Relaxed structures from a DFT study of the reaction SiH2CH3* + H* → SiH2* + CH4(g) (elimination from an adsorbed fragment; the group's CH3 leaves with the other site's H) at two neighbouring atoms of a step's edge (Si-SiH2CH3 and Si-H) on otherwise H-covered Si(001)-2×1 with unrebonded SB steps

They can include metastable forms and reference structures, such as a clean host or a free molecule. Learned potentials proposed many of the starting structures, and made any amorphous part.

A slab (CH104Si205), relaxed in r2SCAN+rVV10 with the first 128 atoms held:
310
Lattice="15.3748 0 0 0 30.7495 0 0 0 25" pbc="T T F"
H 1.922 0.789 6
H 5.766 0.789 6
H 9.609 0.789 6
H 13.453 0.789 6
H 1.922 3.055 6
H 5.766 3.055 6
H 9.609 3.055 6
H 13.453 3.055 6
H 1.922 4.633 6
H 5.766 4.633 6
H 9.609 4.633 6
H 13.453 4.633 6
H 1.922 6.899 6
H 5.766 6.899 6
H 9.609 6.899 6
H 13.453 6.899 6
H 1.922 8.476 6
H 5.766 8.476 6
H 9.609 8.476 6
H 13.453 8.476 6
H 1.922 10.742 6
H 5.766 10.742 6
H 9.609 10.742 6
H 13.453 10.742 6
H 1.922 12.32 6
H 5.766 12.32 6
H 9.609 12.32 6
H 13.453 12.32 6
H 1.922 14.586 6
H 5.766 14.586 6
H 9.609 14.586 6
H 13.453 14.586 6
H 1.922 16.164 6
H 5.766 16.164 6
H 9.609 16.164 6
H 13.453 16.164 6
H 1.922 18.43 6
H 5.766 18.43 6
H 9.609 18.43 6
H 13.453 18.43 6
H 1.922 20.007 6
H 5.766 20.007 6
H 9.609 20.007 6
H 13.453 20.007 6
H 1.922 22.273 6
H 5.766 22.273 6
H 9.609 22.273 6
H 13.453 22.273 6
H 1.922 23.851 6
H 5.766 23.851 6
H 9.609 23.851 6
H 13.453 23.851 6
H 1.922 26.117 6
H 5.766 26.117 6
H 9.609 26.117 6
H 13.453 26.117 6
H 1.922 27.695 6
H 5.766 27.695 6
H 9.609 27.695 6
H 13.453 27.695 6
H 1.922 29.961 6
H 5.766 29.961 6
H 9.609 29.961 6
H 13.453 29.961 6
Si 1.922 1.922 6.968
Si 5.766 1.922 6.968
Si 9.609 1.922 6.968
Si 13.453 1.922 6.968
Si 1.922 5.766 6.968
Si 5.766 5.766 6.968
Si 9.609 5.766 6.968
Si 13.453 5.766 6.968
Si 1.922 9.609 6.968
Si 5.766 9.609 6.968
Si 9.609 9.609 6.968
Si 13.453 9.609 6.968
Si 1.922 13.453 6.968
Si 5.766 13.453 6.968
Si 9.609 13.453 6.968
Si 13.453 13.453 6.968
Si 1.922 17.297 6.968
Si 5.766 17.297 6.968
Si 9.609 17.297 6.968
Si 13.453 17.297 6.968
Si 1.922 21.14 6.968
Si 5.766 21.14 6.968
Si 9.609 21.14 6.968
Si 13.453 21.14 6.968
Si 1.922 24.984 6.968
Si 5.766 24.984 6.968
Si 9.609 24.984 6.968
Si 13.453 24.984 6.968
Si 1.922 28.828 6.968
Si 5.766 28.828 6.968
Si 9.609 28.828 6.968
Si 13.453 28.828 6.968
Si 0 1.922 8.327
Si 3.844 1.922 8.327
Si 7.687 1.922 8.327
Si 11.531 1.922 8.327
Si 0 5.766 8.327
Si 3.844 5.766 8.327
Si 7.687 5.766 8.327
Si 11.531 5.766 8.327
Si 0 9.609 8.327
Si 3.844 9.609 8.327
Si 7.687 9.609 8.327
Si 11.531 9.609 8.327
Si 0 13.453 8.327
Si 3.844 13.453 8.327
Si 7.687 13.453 8.327
Si 11.531 13.453 8.327
Si 0 17.297 8.327
Si 3.844 17.297 8.327
Si 7.687 17.297 8.327
Si 11.531 17.297 8.327
Si 0 21.14 8.327
Si 3.844 21.14 8.327
Si 7.687 21.14 8.327
Si 11.531 21.14 8.327
Si 0 24.984 8.327
Si 3.844 24.984 8.327
Si 7.687 24.984 8.327
Si 11.531 24.984 8.327
Si 0 28.828 8.327
Si 3.844 28.828 8.327
Si 7.687 28.828 8.327
Si 11.531 28.828 8.327
Si 0 0.002 9.624
Si 3.843 0.001 9.624
Si 7.687 0.001 9.624
Si 11.531 0.002 9.624
Si 3.837 7.685 9.621
Si 7.686 7.685 9.624
Si 11.529 7.686 9.624
Si 15.371 7.686 9.624
Si -0.001 3.843 9.744
Si 3.837 3.841 9.74
Si 7.687 3.841 9.742
Si 11.533 3.841 9.741
Si 3.864 11.514 9.72
Si 7.673 11.513 9.72
Si 11.541 11.513 9.722
Si 15.355 11.514 9.717
Si 3.872 15.369 9.693
Si 7.67 15.37 9.691
Si 11.551 15.372 9.688
Si 15.356 15.372 9.687
Si 3.876 19.22 9.679
Si 7.654 19.22 9.68
Si 11.569 19.221 9.679
Si 15.342 19.219 9.682
Si 3.864 23.066 9.686
Si 7.668 23.066 9.686
Si 11.553 23.066 9.685
Si 15.356 23.066 9.686
Si 3.861 26.924 9.714
Si 7.67 26.924 9.713
Si 11.549 26.924 9.713
Si 15.358 26.924 9.714
Si 1.921 0.02 10.932
Si 5.765 0.002 10.932
Si 9.609 0.018 10.932
Si 13.453 0.006 10.932
Si 1.918 7.665 10.932
Si 5.758 7.669 10.924
Si 9.608 7.664 10.933
Si 13.449 7.682 10.934
Si 9.614 19.229 10.945
Si 1.925 15.329 10.993
Si 9.612 15.328 11
Si 1.923 19.219 10.953
Si 1.923 23.11 10.994
Si 9.611 23.115 10.991
Si 9.61 26.997 11.049
Si 5.758 3.829 11.138
Si 9.614 3.832 11.142
Si 1.922 11.443 11.054
Si 9.603 11.445 11.075
Si 13.449 11.521 11.145
Si 5.775 15.372 11.117
Si 13.454 15.389 11.1
Si 5.763 19.223 11.119
Si 13.455 19.223 11.124
Si 5.765 23.054 11.098
Si 13.455 23.054 11.098
Si 5.765 26.919 11.139
Si 13.454 26.92 11.139
Si 1.922 26.994 11.052
Si 1.919 3.841 11.152
Si 13.453 3.842 11.15
Si 5.771 11.512 11.152
Si 1.925 13.385 12.334
Si 1.924 17.287 12.268
Si 9.615 17.303 12.257
Si 1.923 21.151 12.268
Si 9.612 21.159 12.264
Si 1.923 25.055 12.334
Si 9.611 25.06 12.33
Si 1.921 1.83 12.416
Si 5.764 1.82 12.409
Si 9.61 1.828 12.415
Si 13.453 1.825 12.411
Si 5.75 5.84 12.391
Si 9.617 5.839 12.399
Si 1.916 5.853 12.414
Si 13.45 5.86 12.41
Si 1.917 9.486 12.4
Si 5.759 9.484 12.404
Si 9.599 9.476 12.415
Si 13.445 9.502 12.411
Si 9.61 13.391 12.357
Si 1.921 28.948 12.399
Si 5.765 28.933 12.408
Si 9.609 28.949 12.399
Si 13.453 28.935 12.407
Si 5.784 13.464 12.532
Si 13.453 13.488 12.5
Si 5.764 17.303 12.515
Si 13.455 17.3 12.521
Si 5.766 21.147 12.52
Si 13.455 21.147 12.521
Si 5.766 24.959 12.494
Si 13.455 24.959 12.494
Si -0.001 1.21 13.629
Si 3.844 1.208 13.628
Si 7.686 1.21 13.626
Si 11.532 1.209 13.628
Si 7.679 6.417 13.595
Si 3.841 6.465 13.624
Si 11.527 6.468 13.627
Si 15.37 6.475 13.628
Si 7.671 8.811 13.602
Si 3.837 8.875 13.621
Si 11.525 8.88 13.632
Si 15.37 8.887 13.625
Si 0 29.548 13.624
Si 3.843 29.546 13.624
Si 7.688 29.548 13.623
Si 11.531 29.548 13.624
Si 7.799 17.365 13.737
Si 0.074 13.483 13.769
Si 3.771 13.476 13.775
Si 7.782 13.514 13.817
Si 11.465 13.499 13.784
Si 0.113 17.3 13.761
Si 3.736 17.3 13.761
Si 11.421 17.315 13.757
Si 0.112 21.142 13.761
Si 3.735 21.141 13.76
Si 7.8 21.172 13.757
Si 11.422 21.153 13.758
Si 0.072 24.959 13.768
Si 3.774 24.959 13.768
Si 7.76 24.978 13.765
Si 11.462 24.967 13.765
H 0.09 12.266 14.64
H 3.728 12.261 14.649
H 0.089 26.176 14.639
H 3.757 26.176 14.64
H 7.776 26.206 14.621
H 11.446 26.187 14.632
H 11.46 12.287 14.663
H 3.848 1.738 15.024
H 7.683 1.74 15.023
H 11.533 1.739 15.025
H 15.371 1.739 15.025
H 3.848 5.934 15.02
H 7.675 5.901 14.996
H 11.528 5.933 15.021
H 15.369 5.945 15.024
H 7.641 9.234 15.026
H 0.005 9.415 15.02
H 3.833 9.403 15.019
H 11.524 9.405 15.029
Si 0.719 15.39 14.997
Si 3.13 15.39 14.997
Si 10.805 15.416 14.997
Si 8.395 15.475 14.96
Si 0.72 19.221 14.979
Si 3.127 19.22 14.979
Si 10.815 19.236 14.977
Si 8.409 19.262 14.975
Si 0.718 23.052 14.996
Si 3.129 23.051 14.995
Si 8.406 23.077 14.995
Si 10.816 23.063 14.994
H 0.008 29.018 15.019
H 3.835 29.017 15.019
H 7.695 29.021 15.019
H 11.523 29.018 15.019
H 9.048 10.983 15.331
H 5.9 10.91 15.631
Si 8.098 12.077 15.655
H 7.847 15.48 16.349
C 6.48 11.465 16.37
H 0.183 15.408 16.39
H 3.667 15.408 16.391
H 11.332 15.441 16.393
H 0.183 19.22 16.372
H 3.664 19.22 16.372
H 7.865 19.241 16.365
H 11.353 19.234 16.37
H 0.182 23.033 16.388
H 3.665 23.033 16.388
H 7.868 23.048 16.387
H 11.353 23.043 16.387
H 5.876 12.312 16.704
H 8.795 12.924 16.667
H 6.655 10.812 17.228

A slab (H100Si205), relaxed in r2SCAN+rVV10 with the first 128 atoms held:
305
Lattice="15.3748 0 0 0 30.7495 0 0 0 25" pbc="T T F"
H 1.922 0.789 6
H 5.766 0.789 6
H 9.609 0.789 6
H 13.453 0.789 6
H 1.922 3.055 6
H 5.766 3.055 6
H 9.609 3.055 6
H 13.453 3.055 6
H 1.922 4.633 6
H 5.766 4.633 6
H 9.609 4.633 6
H 13.453 4.633 6
H 1.922 6.899 6
H 5.766 6.899 6
H 9.609 6.899 6
H 13.453 6.899 6
H 1.922 8.476 6
H 5.766 8.476 6
H 9.609 8.476 6
H 13.453 8.476 6
H 1.922 10.742 6
H 5.766 10.742 6
H 9.609 10.742 6
H 13.453 10.742 6
H 1.922 12.32 6
H 5.766 12.32 6
H 9.609 12.32 6
H 13.453 12.32 6
H 1.922 14.586 6
H 5.766 14.586 6
H 9.609 14.586 6
H 13.453 14.586 6
H 1.922 16.164 6
H 5.766 16.164 6
H 9.609 16.164 6
H 13.453 16.164 6
H 1.922 18.43 6
H 5.766 18.43 6
H 9.609 18.43 6
H 13.453 18.43 6
H 1.922 20.007 6
H 5.766 20.007 6
H 9.609 20.007 6
H 13.453 20.007 6
H 1.922 22.273 6
H 5.766 22.273 6
H 9.609 22.273 6
H 13.453 22.273 6
H 1.922 23.851 6
H 5.766 23.851 6
H 9.609 23.851 6
H 13.453 23.851 6
H 1.922 26.117 6
H 5.766 26.117 6
H 9.609 26.117 6
H 13.453 26.117 6
H 1.922 27.695 6
H 5.766 27.695 6
H 9.609 27.695 6
H 13.453 27.695 6
H 1.922 29.961 6
H 5.766 29.961 6
H 9.609 29.961 6
H 13.453 29.961 6
Si 1.922 1.922 6.968
Si 5.766 1.922 6.968
Si 9.609 1.922 6.968
Si 13.453 1.922 6.968
Si 1.922 5.766 6.968
Si 5.766 5.766 6.968
Si 9.609 5.766 6.968
Si 13.453 5.766 6.968
Si 1.922 9.609 6.968
Si 5.766 9.609 6.968
Si 9.609 9.609 6.968
Si 13.453 9.609 6.968
Si 1.922 13.453 6.968
Si 5.766 13.453 6.968
Si 9.609 13.453 6.968
Si 13.453 13.453 6.968
Si 1.922 17.297 6.968
Si 5.766 17.297 6.968
Si 9.609 17.297 6.968
Si 13.453 17.297 6.968
Si 1.922 21.14 6.968
Si 5.766 21.14 6.968
Si 9.609 21.14 6.968
Si 13.453 21.14 6.968
Si 1.922 24.984 6.968
Si 5.766 24.984 6.968
Si 9.609 24.984 6.968
Si 13.453 24.984 6.968
Si 1.922 28.828 6.968
Si 5.766 28.828 6.968
Si 9.609 28.828 6.968
Si 13.453 28.828 6.968
Si 0 1.922 8.327
Si 3.844 1.922 8.327
Si 7.687 1.922 8.327
Si 11.531 1.922 8.327
Si 0 5.766 8.327
Si 3.844 5.766 8.327
Si 7.687 5.766 8.327
Si 11.531 5.766 8.327
Si 0 9.609 8.327
Si 3.844 9.609 8.327
Si 7.687 9.609 8.327
Si 11.531 9.609 8.327
Si 0 13.453 8.327
Si 3.844 13.453 8.327
Si 7.687 13.453 8.327
Si 11.531 13.453 8.327
Si 0 17.297 8.327
Si 3.844 17.297 8.327
Si 7.687 17.297 8.327
Si 11.531 17.297 8.327
Si 0 21.14 8.327
Si 3.844 21.14 8.327
Si 7.687 21.14 8.327
Si 11.531 21.14 8.327
Si 0 24.984 8.327
Si 3.844 24.984 8.327
Si 7.687 24.984 8.327
Si 11.531 24.984 8.327
Si 0 28.828 8.327
Si 3.844 28.828 8.327
Si 7.687 28.828 8.327
Si 11.531 28.828 8.327
Si 0 0.002 9.624
Si 3.844 0.001 9.624
Si 7.688 0.001 9.624
Si 11.531 0.001 9.624
Si 0.001 7.686 9.625
Si 3.846 7.687 9.626
Si 7.687 7.687 9.628
Si 11.53 7.687 9.626
Si 0 3.843 9.745
Si 3.84 3.841 9.742
Si 7.688 3.843 9.744
Si 11.534 3.842 9.742
Si 3.863 11.512 9.717
Si 7.671 11.512 9.719
Si 11.545 11.512 9.718
Si 15.358 11.514 9.716
Si 3.86 15.374 9.683
Si 7.662 15.374 9.681
Si 11.556 15.372 9.684
Si 15.356 15.372 9.686
Si 3.878 19.218 9.683
Si 7.654 19.218 9.683
Si 11.565 19.218 9.683
Si 15.34 19.218 9.683
Si 3.864 23.065 9.687
Si 7.667 23.066 9.686
Si 11.551 23.065 9.686
Si 15.355 23.065 9.686
Si 3.861 26.923 9.714
Si 7.67 26.923 9.714
Si 11.548 26.923 9.714
Si 15.358 26.923 9.714
Si 1.922 0.02 10.932
Si 5.765 0.004 10.932
Si 9.609 0.018 10.932
Si 13.453 0.005 10.932
Si 1.923 7.665 10.933
Si 5.766 7.68 10.94
Si 9.609 7.663 10.938
Si 13.453 7.679 10.932
Si 1.922 15.327 10.995
Si 9.61 15.338 10.977
Si 1.922 19.218 10.953
Si 9.61 19.219 10.955
Si 1.922 23.109 10.995
Si 9.609 23.11 10.994
Si 5.761 3.835 11.143
Si 9.615 3.835 11.146
Si 1.923 11.443 11.054
Si 9.608 11.443 11.063
Si 5.767 11.517 11.148
Si 13.451 11.514 11.141
Si 5.76 15.394 11.091
Si 13.455 15.384 11.102
Si 5.766 19.22 11.126
Si 13.452 19.215 11.127
Si 5.765 23.052 11.1
Si 13.453 23.05 11.1
Si 5.766 26.918 11.14
Si 13.453 26.918 11.14
Si 1.922 26.993 11.052
Si 9.609 26.993 11.052
Si 1.922 3.842 11.153
Si 13.453 3.842 11.151
Si 1.924 13.383 12.336
Si 9.613 13.399 12.32
Si 1.921 17.286 12.269
Si 9.609 17.284 12.268
Si 1.922 21.15 12.268
Si 9.609 21.152 12.268
Si 1.922 25.054 12.334
Si 9.609 25.054 12.334
Si 1.922 1.83 12.416
Si 5.765 1.822 12.41
Si 9.61 1.828 12.416
Si 13.453 1.824 12.412
Si 5.759 5.849 12.403
Si 9.617 5.844 12.409
Si 1.922 5.854 12.416
Si 13.453 5.86 12.412
Si 1.922 9.486 12.4
Si 5.758 9.502 12.427
Si 9.618 9.484 12.416
Si 13.454 9.499 12.407
Si 1.922 28.948 12.399
Si 5.766 28.933 12.408
Si 9.609 28.948 12.4
Si 13.453 28.934 12.407
Si 5.764 13.494 12.482
Si 13.456 13.472 12.503
Si 5.765 17.296 12.522
Si 13.452 17.29 12.526
Si 5.766 21.144 12.522
Si 13.453 21.141 12.522
Si 5.766 24.956 12.496
Si 13.453 24.955 12.496
Si -0.001 1.209 13.629
Si 3.844 1.209 13.629
Si 7.687 1.21 13.628
Si 11.532 1.209 13.629
Si 0 6.474 13.629
Si 3.845 6.469 13.63
Si 7.687 6.452 13.597
Si 11.532 6.471 13.631
Si 0.001 8.886 13.625
Si 3.836 8.881 13.635
Si 7.689 8.906 13.645
Si 11.539 8.885 13.635
Si 0 29.547 13.624
Si 3.843 29.547 13.624
Si 7.688 29.548 13.624
Si 11.531 29.547 13.624
Si 7.759 13.49 13.744
Si 11.452 13.537 13.735
Si 0.075 13.477 13.774
Si 3.778 13.483 13.767
Si 0.111 17.296 13.763
Si 3.733 17.298 13.761
Si 7.798 17.3 13.762
Si 11.417 17.299 13.763
Si 0.111 21.138 13.762
Si 3.733 21.139 13.761
Si 7.798 21.143 13.761
Si 11.42 21.143 13.761
Si 0.071 24.956 13.769
Si 3.773 24.956 13.769
Si 7.759 24.959 13.768
Si 11.46 24.959 13.768
H 0.096 12.26 14.645
H 3.768 12.263 14.635
H 0.087 26.173 14.64
H 3.756 26.174 14.64
H 7.775 26.178 14.638
H 11.444 26.178 14.637
Si 7.822 11.482 14.897
H 3.848 1.737 15.025
H 7.684 1.738 15.024
H 11.534 1.737 15.025
H 15.371 1.738 15.026
H 3.847 5.937 15.025
H 7.684 5.943 15.001
H 11.535 5.939 15.026
H 15.372 5.946 15.025
H 0.007 9.416 15.02
H 3.825 9.411 15.03
H 11.536 9.42 15.028
Si 0.719 15.387 14.999
Si 3.13 15.387 14.997
Si 8.403 15.388 14.996
Si 10.806 15.389 15.011
Si 0.719 19.218 14.98
Si 3.126 19.218 14.98
Si 8.406 19.222 14.978
Si 10.811 19.224 14.979
Si 0.716 23.049 14.996
Si 3.127 23.049 14.996
Si 8.404 23.053 14.997
Si 10.815 23.053 14.996
H 0.008 29.018 15.019
H 3.835 29.017 15.019
H 7.695 29.019 15.019
H 11.523 29.017 15.019
H 7.697 9.066 15.139
H 9.133 11.268 15.574
H 6.732 11.347 15.904
H 0.183 15.405 16.392
H 3.667 15.406 16.39
H 7.853 15.39 16.383
H 11.354 15.415 16.399
H 0.182 19.218 16.374
H 3.663 19.218 16.373
H 7.867 19.22 16.371
H 11.349 19.222 16.372
H 0.18 23.031 16.389
H 3.663 23.03 16.389
H 7.867 23.033 16.389
H 11.352 23.034 16.389

A slab (H100Si205), relaxed in r2SCAN+rVV10 with the first 128 atoms held:
305
Lattice="15.3748 0 0 0 30.7495 0 0 0 25" pbc="T T F"
H 1.922 0.789 6
H 5.766 0.789 6
H 9.609 0.789 6
H 13.453 0.789 6
H 1.922 3.055 6
H 5.766 3.055 6
H 9.609 3.055 6
H 13.453 3.055 6
H 1.922 4.633 6
H 5.766 4.633 6
H 9.609 4.633 6
H 13.453 4.633 6
H 1.922 6.899 6
H 5.766 6.899 6
H 9.609 6.899 6
H 13.453 6.899 6
H 1.922 8.476 6
H 5.766 8.476 6
H 9.609 8.476 6
H 13.453 8.476 6
H 1.922 10.742 6
H 5.766 10.742 6
H 9.609 10.742 6
H 13.453 10.742 6
H 1.922 12.32 6
H 5.766 12.32 6
H 9.609 12.32 6
H 13.453 12.32 6
H 1.922 14.586 6
H 5.766 14.586 6
H 9.609 14.586 6
H 13.453 14.586 6
H 1.922 16.164 6
H 5.766 16.164 6
H 9.609 16.164 6
H 13.453 16.164 6
H 1.922 18.43 6
H 5.766 18.43 6
H 9.609 18.43 6
H 13.453 18.43 6
H 1.922 20.007 6
H 5.766 20.007 6
H 9.609 20.007 6
H 13.453 20.007 6
H 1.922 22.273 6
H 5.766 22.273 6
H 9.609 22.273 6
H 13.453 22.273 6
H 1.922 23.851 6
H 5.766 23.851 6
H 9.609 23.851 6
H 13.453 23.851 6
H 1.922 26.117 6
H 5.766 26.117 6
H 9.609 26.117 6
H 13.453 26.117 6
H 1.922 27.695 6
H 5.766 27.695 6
H 9.609 27.695 6
H 13.453 27.695 6
H 1.922 29.961 6
H 5.766 29.961 6
H 9.609 29.961 6
H 13.453 29.961 6
Si 1.922 1.922 6.968
Si 5.766 1.922 6.968
Si 9.609 1.922 6.968
Si 13.453 1.922 6.968
Si 1.922 5.766 6.968
Si 5.766 5.766 6.968
Si 9.609 5.766 6.968
Si 13.453 5.766 6.968
Si 1.922 9.609 6.968
Si 5.766 9.609 6.968
Si 9.609 9.609 6.968
Si 13.453 9.609 6.968
Si 1.922 13.453 6.968
Si 5.766 13.453 6.968
Si 9.609 13.453 6.968
Si 13.453 13.453 6.968
Si 1.922 17.297 6.968
Si 5.766 17.297 6.968
Si 9.609 17.297 6.968
Si 13.453 17.297 6.968
Si 1.922 21.14 6.968
Si 5.766 21.14 6.968
Si 9.609 21.14 6.968
Si 13.453 21.14 6.968
Si 1.922 24.984 6.968
Si 5.766 24.984 6.968
Si 9.609 24.984 6.968
Si 13.453 24.984 6.968
Si 1.922 28.828 6.968
Si 5.766 28.828 6.968
Si 9.609 28.828 6.968
Si 13.453 28.828 6.968
Si 0 1.922 8.327
Si 3.844 1.922 8.327
Si 7.687 1.922 8.327
Si 11.531 1.922 8.327
Si 0 5.766 8.327
Si 3.844 5.766 8.327
Si 7.687 5.766 8.327
Si 11.531 5.766 8.327
Si 0 9.609 8.327
Si 3.844 9.609 8.327
Si 7.687 9.609 8.327
Si 11.531 9.609 8.327
Si 0 13.453 8.327
Si 3.844 13.453 8.327
Si 7.687 13.453 8.327
Si 11.531 13.453 8.327
Si 0 17.297 8.327
Si 3.844 17.297 8.327
Si 7.687 17.297 8.327
Si 11.531 17.297 8.327
Si 0 21.14 8.327
Si 3.844 21.14 8.327
Si 7.687 21.14 8.327
Si 11.531 21.14 8.327
Si 0 24.984 8.327
Si 3.844 24.984 8.327
Si 7.687 24.984 8.327
Si 11.531 24.984 8.327
Si 0 28.828 8.327
Si 3.844 28.828 8.327
Si 7.687 28.828 8.327
Si 11.531 28.828 8.327
Si 0 0.001 9.624
Si 3.844 0.001 9.624
Si 7.688 0.002 9.624
Si 11.531 0.002 9.624
Si 0.003 7.684 9.622
Si 3.841 7.684 9.622
Si 7.687 7.685 9.621
Si 11.531 7.685 9.622
Si 0.002 3.842 9.743
Si 3.842 3.842 9.743
Si 7.687 3.842 9.743
Si 11.531 3.842 9.743
Si 3.864 11.516 9.722
Si 7.677 11.513 9.72
Si 11.542 11.513 9.72
Si 15.355 11.516 9.722
Si 3.88 15.359 9.71
Si 7.639 15.38 9.669
Si 11.579 15.38 9.669
Si 15.339 15.359 9.71
Si 3.875 19.219 9.68
Si 7.652 19.221 9.68
Si 11.566 19.221 9.681
Si 15.343 19.219 9.68
Si 3.863 23.066 9.686
Si 7.667 23.067 9.686
Si 11.552 23.067 9.686
Si 15.356 23.066 9.686
Si 3.86 26.923 9.714
Si 7.67 26.924 9.713
Si 11.549 26.924 9.713
Si 15.358 26.923 9.714
Si 1.922 0.019 10.932
Si 5.765 0.003 10.932
Si 9.609 0.023 10.932
Si 13.453 0.003 10.932
Si 1.922 7.663 10.933
Si 5.763 7.665 10.925
Si 9.609 7.674 10.927
Si 13.455 7.665 10.925
Si 9.609 15.428 10.89
Si 9.609 19.251 10.948
Si 1.922 15.318 11.001
Si 1.922 19.214 10.955
Si 1.922 23.107 10.995
Si 9.609 23.126 10.991
Si 9.609 27.002 11.048
Si 5.764 3.834 11.146
Si 9.609 3.84 11.147
Si 13.455 3.835 11.146
Si 1.922 11.442 11.059
Si 9.609 11.479 11.07
Si 5.762 19.215 11.12
Si 13.456 19.215 11.12
Si 5.764 23.051 11.098
Si 13.454 23.051 11.098
Si 5.765 26.918 11.139
Si 13.454 26.919 11.139
Si 1.922 26.992 11.052
Si 1.922 3.839 11.151
Si 5.776 11.501 11.152
Si 13.443 11.501 11.152
Si 5.79 15.338 11.159
Si 13.428 15.338 11.159
Si 9.609 13.533 12.198
Si 1.922 13.377 12.349
Si 1.922 17.28 12.27
Si 9.609 17.326 12.253
Si 1.922 21.146 12.268
Si 9.609 21.176 12.267
Si 1.922 25.052 12.334
Si 9.609 25.068 12.332
Si 1.922 1.828 12.416
Si 5.765 1.821 12.41
Si 9.609 1.832 12.416
Si 13.454 1.821 12.41
Si 1.922 5.85 12.414
Si 5.762 5.848 12.405
Si 13.457 5.848 12.405
Si 9.609 5.853 12.401
Si 1.922 9.482 12.402
Si 5.763 9.479 12.399
Si 9.609 9.491 12.405
Si 13.456 9.479 12.399
Si 1.922 28.947 12.399
Si 5.766 28.933 12.408
Si 13.453 28.933 12.408
Si 9.609 28.953 12.399
Si 5.762 17.294 12.521
Si 13.456 17.293 12.521
Si 5.764 21.142 12.519
Si 13.454 21.142 12.519
Si 5.764 24.956 12.494
Si 13.454 24.956 12.494
Si 5.827 13.403 12.593
Si 13.391 13.403 12.593
Si 0 1.208 13.629
Si 3.844 1.208 13.629
Si 7.687 1.211 13.628
Si 11.532 1.211 13.628
Si -0.001 6.467 13.627
Si 3.845 6.466 13.627
Si 7.685 6.456 13.616
Si 11.533 6.456 13.616
Si 0 8.877 13.623
Si 3.844 8.877 13.623
Si 7.681 8.861 13.613
Si 11.537 8.861 13.613
Si 0.001 29.546 13.624
Si 3.843 29.546 13.624
Si 7.688 29.549 13.624
Si 11.531 29.549 13.624
Si 7.794 17.349 13.745
Si 11.425 17.349 13.745
Si 0.066 13.456 13.8
Si 3.778 13.456 13.8
Si 7.928 13.486 13.805
Si 11.29 13.486 13.805
Si 0.112 17.291 13.764
Si 3.732 17.291 13.764
Si 0.111 21.136 13.761
Si 3.733 21.135 13.761
Si 7.797 21.168 13.758
Si 11.422 21.168 13.758
Si 0.071 24.955 13.769
Si 3.773 24.955 13.769
Si 7.757 24.976 13.765
Si 11.462 24.976 13.765
H 0.088 26.171 14.641
H 3.756 26.171 14.641
H 7.768 26.2 14.626
H 11.45 26.2 14.626
H 0.135 12.251 14.686
H 3.709 12.25 14.685
H 9.609 10.779 14.821
H 3.848 1.737 15.025
H 7.683 1.739 15.025
H 11.536 1.74 15.024
H 15.371 1.737 15.025
H 3.848 5.936 15.022
H 7.687 5.929 15.013
H 11.531 5.929 15.013
H 15.371 5.936 15.022
H -0.001 9.409 15.018
H 3.845 9.408 15.018
H 7.658 9.372 15.015
H 11.561 9.373 15.015
Si 9.609 12.245 15.01
Si 0.715 15.381 15.003
Si 3.129 15.381 15.003
Si 8.409 15.46 14.971
Si 10.809 15.46 14.97
Si 0.718 19.214 14.98
Si 3.126 19.214 14.98
Si 8.406 19.254 14.974
Si 10.812 19.254 14.974
Si 0.716 23.046 14.995
Si 3.128 23.046 14.995
Si 8.403 23.074 14.996
Si 10.815 23.074 14.996
H 0.008 29.016 15.019
H 3.835 29.016 15.019
H 7.697 29.02 15.019
H 11.521 29.02 15.019
H 0.186 15.412 16.398
H 3.657 15.412 16.398
H 7.865 15.433 16.36
H 11.354 15.433 16.36
H 0.181 19.216 16.373
H 3.663 19.216 16.373
H 7.867 19.241 16.366
H 11.352 19.241 16.366
H 0.18 23.028 16.388
H 3.663 23.029 16.388
H 7.867 23.051 16.389
H 11.352 23.051 16.389
H 9.609 12.503 16.48
